Relaxed structures: Hf10VSnSb4

In Hf10VSnSb4, one Sb atom in 8 was replaced by P or Bi. All runs used one cell of 32 atoms, in which the atoms and the lattice relaxed.

Hf10VSnSb4 (C2), relaxed in r2SCAN (our DFT code):
{"group": "C2", "cell": {"a": 12.352, "b": 11.009, "c": 5.602, "beta": 116.96}, "sites": [["Hf", "2a", 0, 0.5002, 0], ["Hf", "2b", 0, 0.4999, 0.5], ["Hf", "4c", 0.0762, 0.216, 0.3107], ["Hf", "4c", 0.0763, 0.7839, 0.8422], ["Hf", "4c", 0.216, 0.0762, 0.9818], ["Hf", "4c", 0.2161, 0.9238, 0.4505], ["Sb", "4c", 0.1634, 0.3366, 0.9135], ["Sb", "4c", 0.1634, 0.6634, 0.4135], ["Sn", "2b", 0, 0, 0.5], ["V", "2a", 0, 0, 0]]}

Hf10VSnSb4 (C2), relaxed in PBEsol (our DFT code):
{"group": "C2", "cell": {"a": 12.255, "b": 10.94, "c": 5.525, "beta": 116.77}, "sites": [["Hf", "2a", 0, 0.5001, 0], ["Hf", "2b", 0, 0.4998, 0.5], ["Hf", "4c", 0.0764, 0.7837, 0.8418], ["Hf", "4c", 0.0764, 0.2164, 0.3112], ["Hf", "4c", 0.2163, 0.0764, 0.9816], ["Hf", "4c", 0.2163, 0.9235, 0.451], ["Sb", "4c", 0.1636, 0.6636, 0.4138], ["Sb", "4c", 0.1636, 0.3364, 0.9138], ["Sn", "2b", 0, 0, 0.5], ["V", "2a", 0, 0, 0]]}

Hf10VSnSb4 (C2), relaxed in BEEF-vdW (VASP):
{"group": "C2", "cell": {"a": 12.398, "b": 11.055, "c": 5.615, "beta": 116.91}, "sites": [["Hf", "2a", 0, 0.5002, 0], ["Hf", "2b", 0, 0.4998, 0.5], ["Hf", "4c", 0.0759, 0.2167, 0.3104], ["Hf", "4c", 0.0759, 0.7833, 0.8416], ["Hf", "4c", 0.2166, 0.0759, 0.9822], ["Hf", "4c", 0.2167, 0.9241, 0.4511], ["Sb", "4c", 0.164, 0.664, 0.4142], ["Sb", "4c", 0.164, 0.336, 0.9142], ["Sn", "2b", 0, 0, 0.5], ["V", "2a", 0, 0, 0]]}

Hf10VSnSb4 (C2), relaxed in HSE06 (our DFT code):
{"group": "C2", "cell": {"a": 12.356, "b": 10.994, "c": 5.634, "beta": 117.12}, "sites": [["Hf", "2a", 0, 0.5002, 0], ["Hf", "2b", 0, 0.5, 0.5], ["Hf", "4c", 0.0761, 0.2155, 0.31], ["Hf", "4c", 0.0762, 0.7843, 0.843], ["Hf", "4c", 0.2154, 0.0762, 0.9821], ["Hf", "4c", 0.2156, 0.9239, 0.4495], ["Sb", "4c", 0.1632, 0.3369, 0.9133], ["Sb", "4c", 0.1632, 0.6633, 0.4133], ["Sn", "2b", 0, 0.9999, 0.5], ["V", "2a", 0, 0.9999, 0]]}

P substituting for Sb in Hf10VSnSb4 (C2), 1 in 8, relaxed in r2SCAN (our DFT code):
32
Lattice="-5.485 5.4832 2.8277 5.445 5.457 2.8006 0.0275 -0.0283 -11.2008" pbc="T T T"
Hf 0.852 2.332 -9.882
Hf -3.089 4.645 -7.066
Hf 3.095 6.321 -7.118
Sb 1.795 3.668 -7.005
Sb -1.781 7.295 -6.988
Hf -0.817 2.346 -6.919
Sn 5.449 5.42 -5.601
Hf -0.009 5.451 -5.594
Hf 0.825 2.336 -4.29
Hf -0.845 8.539 -4.269
Sb -1.79 3.662 -4.174
Sb 1.785 7.233 -4.189
Hf 3.086 4.582 -4.104
Hf -3.12 6.284 -4.067
Hf -0.008 5.456 -2.781
Hf -3.167 4.495 -1.455
Hf 3.081 6.278 -1.493
Sb 1.776 3.641 -1.397
Hf -0.948 2.314 -1.31
Sb -1.827 7.18 -1.349
Hf 0.821 8.529 -1.269
Sn 5.43 5.43 -0.001
Hf 0.131 5.557 0.04
V -0.043 10.901 0.027
Hf -0.749 8.477 1.347
Sb -1.745 3.743 1.401
P 1.746 7.233 1.43
Hf 2.997 4.757 1.476
Hf -3.129 6.304 1.493
V 5.435 5.458 2.799
Hf 0.069 5.6 2.798
Hf 0.839 8.584 4.323

P substituting for Sb in Hf10VSnSb4 (C2), 1 in 8, relaxed in PBEsol (our DFT code):
32
Lattice="-5.4531 5.4511 2.7932 5.4113 5.4253 2.7618 0.032 -0.0339 -11.0436" pbc="T T T"
Hf 0.854 2.309 -9.743
V 5.434 5.387 -8.283
Hf -3.064 4.611 -6.956
Hf 3.075 6.286 -7.027
Sb 1.794 3.641 -6.908
Sb -1.768 7.251 -6.881
Hf -0.807 2.333 -6.827
Hf -0.002 5.413 -5.513
Sn 5.415 5.38 -5.522
Hf 0.823 2.328 -4.228
Hf -0.837 8.476 -4.2
Sb -1.782 3.64 -4.12
Sb 1.782 7.188 -4.127
Hf 3.064 4.549 -4.045
Hf -3.099 6.247 -4.008
Hf -0.01 5.423 -2.741
Hf 3.054 6.245 -1.461
Sb 1.767 3.614 -1.38
Hf -3.148 4.461 -1.425
Hf -0.95 2.303 -1.296
Sb -1.82 7.136 -1.322
Hf 0.819 8.471 -1.236
Sn 5.398 5.401 -0.001
Hf 0.133 5.522 0.041
V -0.048 10.836 0.032
Hf -0.747 8.424 1.343
Sb -1.729 3.722 1.391
Hf 2.975 4.727 1.448
P 1.737 7.192 1.41
Hf -3.108 6.265 1.478
Hf 0.07 5.571 2.763
Hf 0.841 8.529 4.258

P substituting for Sb in Hf10VSnSb4 (C2), 1 in 8, relaxed in BEEF-vdW (VASP):
32
Lattice="-5.512 5.5097 2.8364 5.4666 5.4795 2.8063 0.0305 -0.0333 -11.22" pbc="T T T"
Hf 0.855 2.34 -9.899
Hf -3.095 4.667 -7.071
Hf 3.102 6.346 -7.134
Sb 1.813 3.676 -7.017
Sb -1.794 7.335 -6.993
Hf -0.813 2.361 -6.934
Sn 5.471 5.437 -5.61
Hf -0.009 5.47 -5.601
Hf 0.824 2.354 -4.297
Hf -0.845 8.563 -4.268
Sb -1.807 3.673 -4.184
Sb 1.8 7.266 -4.194
Hf 3.092 4.6 -4.109
Hf -3.131 6.307 -4.072
Hf -0.012 5.477 -2.784
Hf -3.184 4.51 -1.454
Hf 3.084 6.302 -1.489
Sb 1.788 3.647 -1.402
Hf -0.957 2.327 -1.313
Sb -1.847 7.211 -1.345
Hf 0.818 8.556 -1.263
Sn 5.452 5.453 -0.001
Hf 0.136 5.582 0.041
V -0.05 10.948 0.032
Sb -1.753 3.758 1.409
P 1.756 7.268 1.433
Hf -0.747 8.506 1.358
Hf 2.999 4.787 1.476
Hf -3.139 6.327 1.501
V 5.457 5.478 2.804
Hf 0.07 5.631 2.807
Hf 0.842 8.616 4.331

P substituting for Sb in Hf10VSnSb4 (C2), 1 in 8, relaxed in HSE06 (our DFT code):
32
Lattice="-5.4794 5.4769 2.8418 5.4414 5.4525 2.8148 0.0271 -0.0267 -11.2601" pbc="T T T"
Hf 0.85 2.328 -9.936
Hf 3.1 6.315 -7.155
Hf -3.094 4.643 -7.11
Sb 1.789 3.666 -7.045
Sb -1.777 7.286 -7.029
Hf -0.817 2.337 -6.949
Hf -0.007 5.446 -5.623
Sn 5.447 5.418 -5.63
Hf 0.823 2.327 -4.317
Hf -0.845 8.541 -4.297
Sb -1.786 3.661 -4.198
Sb 1.779 7.226 -4.204
Hf 3.091 4.58 -4.122
Hf -3.122 6.275 -4.08
Hf -0.01 5.449 -2.797
Hf -3.166 4.492 -1.466
Hf 3.085 6.272 -1.501
Sb 1.776 3.644 -1.401
Sb -1.822 7.172 -1.357
Hf -0.939 2.309 -1.314
Hf 0.822 8.527 -1.278
Sn 5.427 5.424 -0.002
Hf 0.129 5.55 0.037
V -0.038 10.89 0.026
Hf -0.747 8.473 1.35
Sb -1.746 3.74 1.408
P 1.747 7.219 1.411
Hf 3.001 4.749 1.488
Hf -3.131 6.3 1.5
V 5.433 5.459 2.814
Hf 0.075 5.6 2.812
Hf 0.833 8.582 4.356

Bi substituting for Sb in Hf10VSnSb4 (C2), 1 in 8, relaxed in r2SCAN (our DFT code):
32
Lattice="-5.5106 5.5117 2.7982 5.5175 5.5146 2.8063 -0.0082 0.0064 -11.2218" pbc="T T T"
Hf 0.832 2.402 -9.91
Sn 0.003 0.018 -8.417
Hf -0.041 5.476 -8.416
Hf -3.137 4.671 -7.108
Hf 3.131 6.343 -7.072
Sb 1.794 3.715 -7.011
Sb -1.81 7.306 -7.015
Hf -0.85 2.388 -6.923
Hf -0.004 5.52 -5.613
Hf 0.843 2.385 -4.296
Hf -0.843 8.658 -4.291
Sb -1.8 3.713 -4.206
Sb 1.797 7.319 -4.211
Hf 3.136 4.682 -4.131
Hf -3.126 6.359 -4.128
V -5.503 5.518 -2.816
Hf 0.003 5.516 -2.808
Hf -3.118 4.707 -1.501
Hf 3.15 6.352 -1.516
Sb 1.806 3.723 -1.403
Sb -1.791 7.332 -1.414
Hf -0.807 2.392 -1.315
Hf 0.841 8.661 -1.348
V -0.002 0.007 0.003
Sn -5.506 5.516 -0.007
Hf -0.039 5.483 -0.008
Hf -0.859 8.675 1.294
Sb -1.826 3.692 1.392
Bi 1.808 7.316 1.4
Hf 3.165 4.644 1.503
Hf -3.124 6.356 1.492
Hf 0.824 8.652 4.313

Bi substituting for Sb in Hf10VSnSb4 (C2), 1 in 8, relaxed in PBEsol (our DFT code):
32
Lattice="-5.4772 5.4786 2.7586 5.485 5.4818 2.7678 -0.0093 0.0063 -11.065" pbc="T T T"
Hf 0.829 2.391 -9.769
Sn 0.001 0.018 -8.299
Hf -0.041 5.442 -8.298
Hf -3.117 4.641 -7.006
Hf 3.107 6.307 -6.97
Sb 1.785 3.689 -6.913
Sb -1.802 7.263 -6.918
Hf -0.848 2.377 -6.829
Hf -0.003 5.487 -5.535
Hf 0.841 2.373 -4.233
Sb 1.789 7.278 -4.151
Hf -0.84 8.602 -4.228
Sb -1.79 3.689 -4.147
Hf 3.113 4.652 -4.075
Hf -3.104 6.322 -4.074
V -5.47 5.485 -2.776
Hf 0.003 5.483 -2.768
Hf -3.095 4.678 -1.477
Hf 3.128 6.316 -1.493
Sb 1.798 3.699 -1.384
Sb -1.781 7.291 -1.396
Hf -0.804 2.383 -1.3
Hf 0.84 8.607 -1.333
V -0.002 0.007 0.002
Sn -5.474 5.483 -0.007
Hf -0.039 5.45 -0.008
Hf -0.857 8.619 1.278
Sb -1.819 3.666 1.372
Bi 1.8 7.275 1.381
Hf 3.142 4.612 1.481
Hf -3.102 6.321 1.467
Hf 0.821 8.597 4.251

Bi substituting for Sb in Hf10VSnSb4 (C2), 1 in 8, relaxed in BEEF-vdW (VASP):
32
Lattice="-5.5349 5.5367 2.8028 5.5448 5.5417 2.8124 -0.0098 0.0067 -11.2436" pbc="T T T"
Hf 0.831 2.421 -9.929
Sn 0.002 0.02 -8.433
Hf -0.045 5.497 -8.432
Hf -3.146 4.696 -7.121
Hf 3.138 6.368 -7.081
Sb 1.808 3.725 -7.024
Sb -1.825 7.344 -7.029
Hf -0.852 2.406 -6.938
Hf -0.002 5.547 -5.624
Hf 0.845 2.401 -4.304
Hf -0.843 8.693 -4.297
Sb -1.812 3.724 -4.214
Sb 1.813 7.362 -4.218
Hf 3.144 4.709 -4.141
Hf -3.133 6.385 -4.138
V -5.527 5.543 -2.822
Hf 0.005 5.542 -2.814
Hf -3.123 4.737 -1.503
Hf 3.16 6.379 -1.522
Sb 1.822 3.736 -1.406
Sb -1.802 7.375 -1.419
Hf 0.844 8.697 -1.355
Hf -0.803 2.413 -1.32
V -0.002 0.008 0.004
Sn -5.531 5.541 -0.007
Hf -0.043 5.506 -0.009
Hf -0.861 8.711 1.295
Sb -1.844 3.7 1.394
Bi 1.825 7.357 1.403
Hf 3.176 4.665 1.508
Hf -3.131 6.383 1.493
Hf 0.823 8.686 4.324

Bi substituting for Sb in Hf10VSnSb4 (C2), 1 in 8, relaxed in HSE06 (our DFT code):
32
Lattice="-5.504 5.5052 2.8121 5.5113 5.5084 2.8205 -0.0085 0.0078 -11.2807" pbc="T T T"
Hf 0.83 2.395 -9.965
Sn 0.003 0.018 -8.462
Hf -0.044 5.469 -8.461
Hf -3.137 4.668 -7.15
Hf 3.133 6.337 -7.113
Sb -1.807 7.297 -7.052
Hf -0.847 2.381 -6.956
Sb 1.79 3.715 -7.048
Hf -0.005 5.517 -5.643
Hf 0.841 2.379 -4.321
Hf -0.842 8.654 -4.318
Sb -1.796 3.713 -4.228
Sb 1.795 7.31 -4.236
Hf 3.138 4.678 -4.15
Hf -3.128 6.354 -4.147
V -5.496 5.513 -2.833
Hf 0.005 5.511 -2.823
Hf -3.121 4.702 -1.514
Hf 3.151 6.345 -1.526
Sb 1.801 3.72 -1.412
Sb -1.787 7.322 -1.423
Hf 0.839 8.656 -1.352
Hf -0.808 2.382 -1.317
V -0.001 0.005 0.003
Sn -5.498 5.511 -0.008
Hf -0.04 5.476 -0.009
Hf -0.857 8.672 1.295
Sb -1.822 3.689 1.398
Bi 1.803 7.306 1.409
Hf 3.168 4.641 1.511
Hf -3.124 6.347 1.505
Hf 0.823 8.646 4.336
